Crystal record: La2AgZn3 (P-6m2)

This crystal was modelled from La2AgIn3 (P3m1; itself a constructed crystal) by replacing In by Zn.

How was it computed?
PBEsol: plane-wave DFT, gave the structure
HSE06: hybrid DFT, relaxed for itself

Computing times, on virtual CPUs of a shared AMD EPYC server
Method | k-points | One run
PBEsol | 8×8×5 | 45 s on 1 CPU
r2SCAN | 8×8×5 | 37 s on 1 CPU
HSE06 | 7×7×4 | 56 s on 4 CPUs
HISS+SOC | 7×7×4 | 4.1 min on 12 CPUs
One run is the wall time to compute the 6-atom cell from scratch, at fixed geometry with those k-points, plus any analysis of its bands, orbitals and charges, which differs between methods.

A machine-learned potential finds that this structure, once disturbed, distorts and gains at least 9 meV per atom. PBEsol: This metal's shear constants change too much with the k-mesh or smearing to give. The plasma energy is the unscreened one, from the bands' slopes on the Fermi surface, which was sampled on a fine grid of its own, and not on the k-mesh. It is not the plasmon's energy, which is shifted by transitions between bands. Among metals that have been measured, Drude fits to optical data mostly come within 10% of such values for simple and noble metals. They are up to about 40% lower for transition metals and their compounds, and lower still for strongly correlated ones. The mean over directions is a root mean square. The product ρλ of resistivity and mean free path follows from the Fermi surface alone, which was sampled on a fine grid of its own, and not on the k-mesh. It assumes one mean free path λ for all electrons, and gives neither ρ nor λ by itself. The smaller it is, the less resistivity a thin film's or wire's surfaces add. As a guide to real films it is rough: among metals that have been measured, fits to resistivity against thickness match it for some, and are larger for most, at times tenfold. The mean over directions is a harmonic one. HSE06 tends to make a metal's bands too wide and its moments too large, so a GGA is often nearer to measurement.

Where are the atoms?
{"space_group": "P-6m2 (No. 187)", "abc_angstrom": [4.635, 4.635, 7.107], "angles": [90, 90, 120], "sites": [["Ag", "1c", 0.3333, 0.6667, 0], ["Zn", "1d", 0.3333, 0.6667, 0.5], ["Zn", "1e", 0.6667, 0.3333, 0], ["Zn", "1f", 0.6667, 0.3333, 0.5], ["La", "2g", 0, 0, 0.2494]]}

What is known of its stability?
At 0 K, PBEsol finds no imaginary vibration at the zone centre, though the machine-learned potential PET-OMAD-S finds it unstable, with imaginary vibration in a supercell of 48 atoms (down to 35i cm⁻¹).

What does the calculation predict?
Formation energy (eV/atom): PBEsol gives −0.314, HSE06 gives −0.337
Volume per atom (Å³): PBEsol gives 22.04, HSE06 gives 23.84
Drude plasma energy (mean over directions), in eV: PBEsol gives 3.95
Resistivity times mean free path, ρλ (mean over directions), in 10⁻¹⁶ Ω m²: PBEsol gives 14.0

It has no band gap in PBEsol. It has none in HSE06 or HISS+SOC either.